Relaxed structures from a DFT study of S at the Σ5 (210)[001] symmetric tilt grain boundary in fcc Cu

They can include metastable forms and reference structures, such as a clean host or a free molecule. Learned potentials proposed many of the starting structures, and made any amorphous part.

A periodic cell (Cu180S), relaxed in r2SCAN with the first 30 atoms held:
181
Lattice="10.727 0 0 3.5757 7.9954 0 0 0 24.6857" pbc="T T T"
Cu 2.682 3.903 0
Cu 6.257 3.903 0
Cu 9.833 3.903 0
Cu 4.47 7.901 0
Cu 8.045 7.901 0
Cu 11.621 7.901 0
Cu 4.47 2.358 1.133
Cu 8.045 2.358 1.133
Cu 11.621 2.358 1.133
Cu 6.257 6.355 1.133
Cu 9.833 6.355 1.133
Cu 13.409 6.355 1.133
Cu 2.682 0.771 1.672
Cu 6.257 0.771 1.672
Cu 9.833 0.771 1.672
Cu 4.47 4.769 1.672
Cu 8.045 4.769 1.672
Cu 11.621 4.769 1.672
Cu 2.682 0.771 23.013
Cu 6.257 0.771 23.013
Cu 9.833 0.771 23.013
Cu 4.47 4.769 23.013
Cu 8.045 4.769 23.013
Cu 11.621 4.769 23.013
Cu 4.47 2.358 23.553
Cu 8.045 2.358 23.553
Cu 11.621 2.358 23.553
Cu 6.257 6.355 23.553
Cu 9.833 6.355 23.553
Cu 13.409 6.355 23.553
Cu 6.255 3.201 2.549
Cu 9.833 3.203 2.548
Cu 2.682 3.201 2.55
Cu 4.469 7.2 2.55
Cu 8.045 7.199 2.552
Cu 11.621 7.2 2.551
Cu 0.894 1.559 3.392
Cu 4.468 1.558 3.39
Cu 8.045 1.559 3.388
Cu 2.682 5.558 3.391
Cu 6.253 5.555 3.389
Cu 9.833 5.559 3.391
Cu 4.465 3.971 4.138
Cu 8.043 3.975 4.132
Cu 11.621 3.972 4.135
Cu 6.256 7.969 4.138
Cu 9.83 7.97 4.138
Cu 13.408 7.971 4.138
Cu 2.682 2.369 4.947
Cu 6.255 2.373 4.939
Cu 9.832 2.375 4.937
Cu 4.469 6.368 4.942
Cu 8.039 6.369 4.943
Cu 11.623 6.371 4.946
Cu 8.043 0.764 5.745
Cu 9.832 4.764 5.748
Cu 0.893 0.759 5.755
Cu 4.465 0.763 5.757
Cu 2.68 4.757 5.754
Cu 6.249 4.762 5.752
Cu 4.469 3.158 6.53
Cu 8.041 3.169 6.515
Cu 11.621 3.156 6.521
Cu 6.251 7.16 6.531
Cu 9.826 7.158 6.523
Cu 13.416 7.151 6.527
Cu 2.674 1.551 7.342
Cu 6.262 1.558 7.325
Cu 9.828 1.555 7.315
Cu 4.463 5.549 7.335
Cu 11.621 5.541 7.332
Cu 8.036 5.562 7.331
Cu 2.672 3.935 8.144
Cu 6.259 3.964 8.14
Cu 9.83 3.957 8.121
Cu 11.624 7.925 8.104
Cu 8.04 7.956 8.15
Cu 4.461 7.952 8.153
Cu 4.482 2.36 8.891
Cu 8.054 2.364 8.876
Cu 11.584 2.369 8.897
Cu 13.4 6.339 8.908
Cu 6.233 6.388 8.908
Cu 9.845 6.355 8.898
Cu 6.323 0.716 9.702
Cu 9.772 0.704 9.687
Cu 4.446 4.707 9.726
Cu 11.62 4.718 9.743
Cu 8.047 4.775 9.707
Cu 2.657 0.803 9.756
Cu 8.109 7.185 10.543
Cu 2.658 3.161 10.601
Cu 6.352 3.167 10.556
Cu 9.742 3.231 10.562
Cu 11.625 7.133 10.612
Cu 4.421 7.189 10.591
Cu 4.671 1.634 11.159
Cu 8.07 1.558 11.198
Cu 11.362 1.622 11.166
Cu 6.2 5.45 11.161
Cu 2.69 5.556 11.203
Cu 9.853 5.569 11.203
Cu 2.638 1.45 12.34
Cu 4.451 3.918 12.345
Cu 8.07 3.957 12.342
Cu 11.6 3.974 12.342
S 6.714 7.276 12.347
Cu 13.347 7.947 12.342
Cu 9.946 7.99 12.344
Cu 4.668 1.631 13.528
Cu 8.07 1.555 13.489
Cu 11.367 1.618 13.522
Cu 6.21 5.445 13.529
Cu 2.689 5.552 13.483
Cu 9.854 5.566 13.483
Cu 2.659 3.157 14.085
Cu 6.352 3.162 14.129
Cu 9.744 3.226 14.121
Cu 11.626 7.13 14.071
Cu 4.424 7.184 14.089
Cu 8.111 7.182 14.147
Cu 2.658 0.802 14.931
Cu 11.62 4.716 14.942
Cu 6.323 0.713 14.983
Cu 9.774 0.7 14.997
Cu 4.448 4.706 14.958
Cu 8.051 4.769 14.983
Cu 4.483 2.358 15.795
Cu 8.056 2.361 15.808
Cu 11.585 2.366 15.791
Cu 13.401 6.336 15.778
Cu 6.235 6.385 15.78
Cu 9.845 6.355 15.788
Cu 2.674 3.933 16.542
Cu 6.26 3.96 16.544
Cu 4.462 7.949 16.531
Cu 8.042 7.955 16.537
Cu 9.832 3.954 16.564
Cu 11.625 7.923 16.579
Cu 2.675 1.55 17.343
Cu 6.263 1.557 17.36
Cu 9.828 1.552 17.371
Cu 4.464 5.547 17.351
Cu 11.622 5.539 17.353
Cu 8.04 5.561 17.357
Cu 4.47 3.157 18.156
Cu 8.043 3.168 18.169
Cu 11.621 3.154 18.167
Cu 13.415 7.15 18.158
Cu 6.253 7.16 18.156
Cu 9.828 7.158 18.163
Cu 0.894 0.757 18.931
Cu 4.466 0.762 18.928
Cu 8.044 0.762 18.941
Cu 2.681 4.755 18.933
Cu 6.251 4.76 18.931
Cu 9.834 4.762 18.938
Cu 2.683 2.367 19.739
Cu 6.256 2.371 19.746
Cu 9.832 2.373 19.749
Cu 4.471 6.366 19.743
Cu 8.04 6.37 19.744
Cu 11.622 6.368 19.74
Cu 4.466 3.969 20.548
Cu 6.256 7.969 20.548
Cu 9.831 7.97 20.549
Cu 13.41 7.969 20.548
Cu 8.044 3.974 20.552
Cu 11.621 3.972 20.552
Cu 0.896 1.558 21.294
Cu 4.469 1.555 21.295
Cu 8.045 1.557 21.298
Cu 2.682 5.556 21.296
Cu 6.256 5.554 21.296
Cu 9.833 5.557 21.296
Cu 2.682 3.2 22.136
Cu 6.256 3.201 22.135
Cu 9.833 3.203 22.138
Cu 4.47 7.2 22.135
Cu 8.044 7.199 22.135
Cu 11.621 7.199 22.134

A periodic cell (Cu179S), relaxed in r2SCAN with the first 30 atoms held:
180
Lattice="10.727 0 0 3.5757 7.9954 0 0 0 24.6857" pbc="T T T"
Cu 2.682 3.903 0
Cu 6.257 3.903 0
Cu 9.833 3.903 0
Cu 4.47 7.901 0
Cu 8.045 7.901 0
Cu 11.621 7.901 0
Cu 4.47 2.358 1.133
Cu 8.045 2.358 1.133
Cu 11.621 2.358 1.133
Cu 6.257 6.355 1.133
Cu 9.833 6.355 1.133
Cu 13.409 6.355 1.133
Cu 2.682 0.771 1.672
Cu 6.257 0.771 1.672
Cu 9.833 0.771 1.672
Cu 4.47 4.769 1.672
Cu 8.045 4.769 1.672
Cu 11.621 4.769 1.672
Cu 2.682 0.771 23.013
Cu 6.257 0.771 23.013
Cu 9.833 0.771 23.013
Cu 4.47 4.769 23.013
Cu 8.045 4.769 23.013
Cu 11.621 4.769 23.013
Cu 4.47 2.358 23.553
Cu 8.045 2.358 23.553
Cu 11.621 2.358 23.553
Cu 6.257 6.355 23.553
Cu 9.833 6.355 23.553
Cu 13.409 6.355 23.553
Cu 2.684 3.194 2.559
Cu 6.257 3.194 2.559
Cu 9.831 3.195 2.56
Cu 4.47 7.191 2.56
Cu 8.048 7.19 2.561
Cu 11.618 7.189 2.561
Cu 0.892 1.546 3.396
Cu 4.473 1.546 3.398
Cu 8.043 1.548 3.397
Cu 2.682 5.546 3.4
Cu 6.259 5.544 3.401
Cu 9.831 5.546 3.403
Cu 11.62 3.958 4.147
Cu 6.259 7.948 4.149
Cu 13.405 7.95 4.147
Cu 4.471 3.955 4.152
Cu 8.043 3.956 4.155
Cu 9.833 7.954 4.157
Cu 2.686 2.348 4.96
Cu 9.828 2.349 4.96
Cu 6.257 2.355 4.963
Cu 4.469 6.34 4.962
Cu 8.044 6.347 4.97
Cu 11.62 6.346 4.968
Cu 0.896 0.719 5.753
Cu 4.464 0.739 5.772
Cu 8.047 0.741 5.77
Cu 2.684 4.74 5.783
Cu 6.256 4.738 5.781
Cu 9.829 4.738 5.784
Cu 11.622 3.149 6.502
Cu 4.468 3.139 6.563
Cu 8.045 3.136 6.565
Cu 6.253 7.128 6.559
Cu 9.832 7.135 6.553
Cu 13.412 7.138 6.554
Cu 2.705 1.514 7.366
Cu 6.255 1.535 7.353
Cu 9.81 1.517 7.362
Cu 4.46 5.527 7.378
Cu 8.055 5.519 7.374
Cu 11.62 5.535 7.371
Cu 2.703 3.923 8.211
Cu 6.256 3.941 8.181
Cu 9.815 3.913 8.211
Cu 4.463 7.9 8.202
Cu 8.053 7.915 8.168
Cu 11.614 7.925 8.166
S 11.626 2.36 8.809
Cu 6.261 6.348 8.934
Cu 9.848 6.309 8.934
Cu 13.389 6.33 8.939
Cu 4.508 2.35 8.957
Cu 8.006 2.347 8.959
Cu 6.256 0.667 9.73
Cu 2.759 0.681 9.808
Cu 9.752 0.669 9.807
Cu 11.623 4.616 9.84
Cu 4.471 4.718 9.791
Cu 8.044 4.703 9.786
Cu 6.26 3.178 10.681
Cu 8.071 7.12 10.674
Cu 11.598 7.088 10.679
Cu 4.465 7.171 10.704
Cu 2.819 3.14 10.939
Cu 9.688 3.12 10.949
Cu 0.893 1.645 11.059
Cu 4.567 1.513 11.213
Cu 7.943 1.489 11.211
Cu 9.824 5.533 11.213
Cu 2.689 5.565 11.207
Cu 6.258 5.6 11.209
Cu 2.687 0.122 12.322
Cu 9.827 0.11 12.319
Cu 6.253 0.017 12.368
Cu 4.545 4.138 12.4
Cu 7.963 4.136 12.406
Cu 11.622 4.113 12.378
Cu 0.892 1.688 13.359
Cu 4.474 1.682 13.469
Cu 8.033 1.683 13.466
Cu 2.693 5.684 13.47
Cu 6.25 5.697 13.485
Cu 9.822 5.671 13.483
Cu 2.688 3.264 14.001
Cu 9.824 3.26 14.001
Cu 4.466 7.274 14.009
Cu 8.033 7.264 14.03
Cu 11.631 7.257 14.017
Cu 6.253 3.263 14.07
Cu 2.664 0.828 14.879
Cu 6.257 0.818 14.903
Cu 9.844 0.829 14.876
Cu 4.466 4.828 14.922
Cu 8.04 4.825 14.923
Cu 11.624 4.823 14.902
Cu 11.619 2.445 15.694
Cu 4.46 2.451 15.746
Cu 8.05 2.451 15.745
Cu 9.835 6.457 15.748
Cu 13.408 6.457 15.744
Cu 6.251 6.459 15.757
Cu 0.89 0.033 16.496
Cu 4.463 0.034 16.499
Cu 8.051 0.036 16.495
Cu 2.674 4.026 16.494
Cu 6.254 4.03 16.515
Cu 9.839 4.027 16.491
Cu 2.673 1.622 17.3
Cu 6.256 1.624 17.306
Cu 9.839 1.624 17.3
Cu 4.463 5.623 17.318
Cu 8.047 5.625 17.315
Cu 11.621 5.625 17.309
Cu 4.462 3.221 18.125
Cu 8.049 3.222 18.123
Cu 11.621 3.218 18.107
Cu 6.255 7.222 18.13
Cu 9.833 7.224 18.127
Cu 13.407 7.221 18.127
Cu 0.893 0.813 18.9
Cu 4.467 0.816 18.899
Cu 8.046 0.816 18.898
Cu 2.677 4.81 18.899
Cu 6.256 4.812 18.904
Cu 9.837 4.812 18.896
Cu 2.678 2.411 19.713
Cu 6.257 2.413 19.712
Cu 9.836 2.414 19.711
Cu 4.467 6.41 19.72
Cu 8.047 6.412 19.718
Cu 11.62 6.412 19.717
Cu 2.681 0.007 20.53
Cu 6.259 0.009 20.529
Cu 9.832 0.008 20.529
Cu 4.468 4.004 20.527
Cu 8.047 4.005 20.526
Cu 11.621 4.003 20.521
Cu 0.893 1.581 21.281
Cu 4.47 1.581 21.28
Cu 8.046 1.583 21.279
Cu 2.68 5.578 21.281
Cu 6.258 5.579 21.282
Cu 9.835 5.578 21.28
Cu 2.681 3.213 22.122
Cu 6.258 3.213 22.122
Cu 9.834 3.214 22.123
Cu 4.469 7.213 22.126
Cu 8.046 7.211 22.125
Cu 11.621 7.212 22.126

A slab (Cu180S), relaxed in r2SCAN with the first 30 atoms held:
181
Lattice="10.727 0 0 3.5757 7.9954 0 0 0 36.25" pbc="T T F"
Cu 2.678 0.809 16.051
Cu 6.254 0.809 16.051
Cu 9.829 0.809 16.051
Cu 4.466 4.806 16.051
Cu 8.042 4.806 16.051
Cu 11.617 4.806 16.051
Cu 4.466 2.399 16.594
Cu 8.042 2.399 16.594
Cu 11.617 2.399 16.594
Cu 6.254 6.396 16.594
Cu 9.829 6.396 16.594
Cu 13.405 6.396 16.594
Cu 2.678 3.949 17.728
Cu 6.254 3.949 17.728
Cu 9.829 3.949 17.728
Cu 4.466 7.947 17.728
Cu 8.042 7.947 17.728
Cu 11.617 7.947 17.728
Cu 4.466 2.401 18.861
Cu 8.042 2.401 18.861
Cu 11.617 2.401 18.861
Cu 6.254 6.399 18.861
Cu 9.829 6.399 18.861
Cu 13.405 6.399 18.861
Cu 2.678 0.811 19.405
Cu 6.254 0.811 19.405
Cu 9.829 0.811 19.405
Cu 4.466 4.809 19.405
Cu 8.042 4.809 19.405
Cu 11.617 4.809 19.405
S 13.411 7.982 5.755
Cu 0.821 1.602 6.442
Cu 8.113 1.589 6.441
Cu 2.679 5.657 6.425
Cu 4.454 1.649 6.49
Cu 6.28 5.579 6.483
Cu 9.791 5.621 6.486
Cu 2.624 3.219 7.125
Cu 6.304 3.17 7.144
Cu 4.502 7.186 7.128
Cu 11.588 7.191 7.135
Cu 9.822 3.251 7.202
Cu 8.023 7.22 7.166
Cu 2.664 0.821 7.911
Cu 6.253 0.798 7.904
Cu 4.458 4.755 7.879
Cu 8.034 4.791 7.935
Cu 11.621 4.796 7.906
Cu 9.831 0.808 8.031
Cu 6.232 6.426 8.745
Cu 4.465 2.424 8.761
Cu 8.031 2.418 8.767
Cu 11.621 2.425 8.764
Cu 9.835 6.429 8.755
Cu 13.411 6.384 8.791
Cu 0.904 0.009 9.564
Cu 4.46 0.02 9.558
Cu 8.026 0.008 9.565
Cu 2.681 4.012 9.55
Cu 6.246 4.016 9.557
Cu 9.826 4.012 9.575
Cu 4.474 5.604 10.346
Cu 8.036 5.609 10.338
Cu 11.61 5.6 10.348
Cu 2.682 1.613 10.356
Cu 6.246 1.607 10.356
Cu 9.829 1.609 10.363
Cu 4.464 3.209 11.152
Cu 8.033 3.207 11.163
Cu 11.624 3.212 11.159
Cu 6.259 7.207 11.158
Cu 9.821 7.205 11.162
Cu 13.405 7.207 11.156
Cu 2.682 4.811 11.947
Cu 6.253 4.814 11.948
Cu 0.896 0.814 11.953
Cu 4.463 0.812 11.956
Cu 8.036 0.812 11.956
Cu 9.823 4.81 11.952
Cu 2.68 2.418 12.764
Cu 6.248 2.421 12.758
Cu 9.831 2.42 12.754
Cu 4.466 6.418 12.754
Cu 8.039 6.412 12.756
Cu 11.618 6.414 12.751
Cu 2.678 0.015 13.569
Cu 6.252 0.019 13.568
Cu 9.829 0.02 13.561
Cu 4.465 4.016 13.564
Cu 8.039 4.018 13.564
Cu 11.619 4.018 13.564
Cu 0.89 1.603 14.327
Cu 4.465 1.601 14.33
Cu 8.04 1.605 14.325
Cu 2.679 5.602 14.323
Cu 6.25 5.598 14.328
Cu 9.831 5.599 14.325
Cu 2.679 3.244 15.165
Cu 6.254 3.24 15.164
Cu 9.829 3.241 15.16
Cu 4.465 7.239 15.163
Cu 8.042 7.235 15.162
Cu 11.618 7.239 15.16
Cu 2.678 3.241 20.294
Cu 6.254 3.241 20.293
Cu 9.829 3.241 20.295
Cu 4.466 7.238 20.294
Cu 8.042 7.239 20.295
Cu 11.617 7.238 20.294
Cu 0.89 1.602 21.132
Cu 4.465 1.603 21.133
Cu 8.041 1.602 21.133
Cu 2.677 5.6 21.132
Cu 6.254 5.6 21.133
Cu 9.829 5.6 21.133
Cu 2.676 0.019 21.886
Cu 6.252 0.019 21.886
Cu 9.828 0.019 21.885
Cu 4.464 4.016 21.886
Cu 8.04 4.016 21.886
Cu 11.616 4.016 21.886
Cu 2.676 2.418 22.704
Cu 6.251 2.418 22.703
Cu 9.827 2.418 22.704
Cu 4.463 6.415 22.703
Cu 8.039 6.415 22.703
Cu 11.615 6.416 22.704
Cu 0.888 0.811 23.507
Cu 4.463 0.81 23.507
Cu 8.039 0.811 23.507
Cu 2.675 4.808 23.507
Cu 6.251 4.808 23.507
Cu 9.827 4.808 23.508
Cu 4.464 3.211 24.292
Cu 8.039 3.211 24.292
Cu 11.615 3.211 24.292
Cu 6.251 7.209 24.292
Cu 9.827 7.209 24.292
Cu 13.403 7.209 24.292
Cu 2.675 1.607 25.104
Cu 6.251 1.608 25.103
Cu 9.827 1.608 25.104
Cu 4.463 5.606 25.103
Cu 8.038 5.605 25.104
Cu 11.614 5.605 25.103
Cu 0.886 0.005 25.905
Cu 4.462 0.005 25.905
Cu 8.038 0.005 25.905
Cu 2.675 4.003 25.905
Cu 6.25 4.003 25.905
Cu 9.825 4.002 25.905
Cu 4.461 2.417 26.694
Cu 8.037 2.417 26.694
Cu 11.613 2.417 26.695
Cu 6.249 6.415 26.695
Cu 9.825 6.415 26.694
Cu 13.4 6.415 26.694
Cu 2.673 0.822 27.49
Cu 6.249 0.822 27.489
Cu 9.824 0.822 27.49
Cu 4.461 4.82 27.49
Cu 8.036 4.819 27.49
Cu 11.612 4.819 27.489
Cu 2.673 3.187 28.344
Cu 6.248 3.187 28.344
Cu 9.823 3.187 28.344
Cu 4.46 7.185 28.344
Cu 8.036 7.184 28.345
Cu 11.611 7.184 28.344
Cu 0.885 1.605 29.089
Cu 4.461 1.605 29.09
Cu 8.035 1.606 29.09
Cu 2.673 5.603 29.089
Cu 6.248 5.603 29.09
Cu 9.824 5.603 29.09
Cu 2.673 0.025 29.767
Cu 6.248 0.024 29.767
Cu 9.823 0.024 29.767
Cu 4.46 4.022 29.768
Cu 8.036 4.022 29.768
Cu 11.612 4.022 29.767

A slab (Cu179S), relaxed in r2SCAN with the first 30 atoms held:
180
Lattice="10.727 0 0 3.5757 7.9954 0 0 0 36.25" pbc="T T F"
Cu 2.678 0.809 16.051
Cu 6.254 0.809 16.051
Cu 9.829 0.809 16.051
Cu 4.466 4.806 16.051
Cu 8.042 4.806 16.051
Cu 11.617 4.806 16.051
Cu 4.466 2.399 16.594
Cu 8.042 2.399 16.594
Cu 11.617 2.399 16.594
Cu 6.254 6.396 16.594
Cu 9.829 6.396 16.594
Cu 13.405 6.396 16.594
Cu 2.678 3.949 17.728
Cu 6.254 3.949 17.728
Cu 9.829 3.949 17.728
Cu 4.466 7.947 17.728
Cu 8.042 7.947 17.728
Cu 11.617 7.947 17.728
Cu 4.466 2.401 18.861
Cu 8.042 2.401 18.861
Cu 11.617 2.401 18.861
Cu 6.254 6.399 18.861
Cu 9.829 6.399 18.861
Cu 13.405 6.399 18.861
Cu 2.678 0.811 19.405
Cu 6.254 0.811 19.405
Cu 9.829 0.811 19.405
Cu 4.466 4.809 19.405
Cu 8.042 4.809 19.405
Cu 11.617 4.809 19.405
S 0.894 1.578 6.531
Cu 4.539 1.627 6.495
Cu 7.96 1.639 6.496
Cu 2.632 5.634 6.495
Cu 6.271 5.615 6.492
Cu 9.852 5.629 6.495
Cu 2.637 3.197 7.128
Cu 9.874 3.189 7.126
Cu 4.467 7.223 7.108
Cu 6.246 3.228 7.186
Cu 8.053 7.196 7.174
Cu 11.599 7.22 7.176
Cu 2.693 0.789 7.901
Cu 9.815 0.79 7.899
Cu 4.433 4.798 7.875
Cu 8.075 4.758 7.891
Cu 6.247 0.786 7.953
Cu 11.611 4.826 7.965
Cu 4.45 2.443 8.761
Cu 8.051 2.425 8.769
Cu 11.618 2.413 8.79
Cu 6.246 6.403 8.753
Cu 9.82 6.415 8.786
Cu 13.416 6.429 8.767
Cu 4.444 0.025 9.548
Cu 8.053 0.022 9.556
Cu 2.675 4.016 9.554
Cu 6.252 4.017 9.561
Cu 9.829 4.01 9.559
Cu 4.472 7.992 9.575
Cu 4.466 5.597 10.349
Cu 8.034 5.602 10.348
Cu 2.681 1.603 10.357
Cu 6.249 1.612 10.354
Cu 9.828 1.601 10.359
Cu 11.619 5.608 10.367
Cu 4.464 3.206 11.161
Cu 8.04 3.205 11.161
Cu 11.618 3.202 11.153
Cu 6.257 7.199 11.155
Cu 9.825 7.21 11.15
Cu 13.404 7.2 11.161
Cu 0.89 0.81 11.95
Cu 4.465 0.81 11.955
Cu 8.039 0.811 11.956
Cu 2.682 4.81 11.954
Cu 6.252 4.806 11.952
Cu 9.825 4.809 11.951
Cu 2.679 2.418 12.762
Cu 6.252 2.417 12.76
Cu 9.828 2.418 12.764
Cu 4.467 6.413 12.758
Cu 8.043 6.417 12.751
Cu 11.613 6.417 12.756
Cu 2.676 0.017 13.564
Cu 6.253 0.016 13.566
Cu 9.832 0.017 13.564
Cu 4.466 4.014 13.569
Cu 8.04 4.017 13.565
Cu 11.617 4.016 13.559
Cu 0.89 1.604 14.324
Cu 4.465 1.6 14.329
Cu 8.041 1.602 14.328
Cu 2.676 5.601 14.326
Cu 6.256 5.6 14.326
Cu 9.829 5.601 14.325
Cu 2.677 3.242 15.166
Cu 6.255 3.242 15.165
Cu 9.829 3.244 15.166
Cu 4.466 7.239 15.165
Cu 8.041 7.237 15.163
Cu 11.618 7.238 15.162
Cu 2.678 3.24 20.295
Cu 6.254 3.241 20.294
Cu 9.829 3.24 20.296
Cu 4.465 7.238 20.294
Cu 8.041 7.238 20.293
Cu 11.617 7.238 20.294
Cu 0.89 1.602 21.133
Cu 4.466 1.602 21.133
Cu 8.041 1.602 21.133
Cu 2.677 5.6 21.132
Cu 6.253 5.6 21.133
Cu 9.829 5.6 21.133
Cu 2.677 0.019 21.885
Cu 6.252 0.019 21.886
Cu 9.828 0.018 21.885
Cu 4.464 4.016 21.886
Cu 8.04 4.016 21.886
Cu 11.616 4.016 21.884
Cu 2.676 2.417 22.705
Cu 6.251 2.418 22.703
Cu 9.827 2.417 22.704
Cu 4.464 6.416 22.703
Cu 8.039 6.416 22.703
Cu 11.615 6.415 22.703
Cu 0.888 0.81 23.507
Cu 4.463 0.81 23.507
Cu 8.039 0.811 23.507
Cu 2.675 4.808 23.506
Cu 6.251 4.809 23.507
Cu 9.827 4.808 23.507
Cu 4.464 3.211 24.292
Cu 8.039 3.211 24.292
Cu 11.615 3.211 24.291
Cu 6.251 7.209 24.291
Cu 9.827 7.208 24.293
Cu 13.403 7.209 24.292
Cu 2.675 1.608 25.104
Cu 6.251 1.607 25.103
Cu 9.826 1.608 25.104
Cu 4.463 5.606 25.103
Cu 8.039 5.606 25.103
Cu 11.614 5.605 25.104
Cu 0.887 0.005 25.905
Cu 4.462 0.005 25.905
Cu 8.038 0.005 25.904
Cu 2.674 4.003 25.904
Cu 6.25 4.002 25.904
Cu 9.826 4.003 25.905
Cu 4.461 2.417 26.694
Cu 8.037 2.417 26.694
Cu 11.612 2.417 26.694
Cu 6.249 6.415 26.694
Cu 9.825 6.415 26.695
Cu 13.4 6.415 26.694
Cu 2.673 0.822 27.49
Cu 6.249 0.822 27.489
Cu 9.824 0.821 27.489
Cu 4.461 4.819 27.489
Cu 8.036 4.819 27.49
Cu 11.612 4.819 27.49
Cu 2.672 3.187 28.343
Cu 6.248 3.187 28.344
Cu 9.823 3.187 28.344
Cu 4.461 7.185 28.343
Cu 8.036 7.184 28.344
Cu 11.611 7.184 28.344
Cu 0.885 1.606 29.088
Cu 4.46 1.605 29.089
Cu 8.036 1.606 29.089
Cu 2.673 5.603 29.088
Cu 6.248 5.603 29.089
Cu 9.823 5.603 29.09
Cu 2.672 0.024 29.768
Cu 6.248 0.024 29.767
Cu 9.824 0.024 29.767
Cu 4.461 4.022 29.767
Cu 8.036 4.022 29.768
Cu 11.611 4.022 29.767
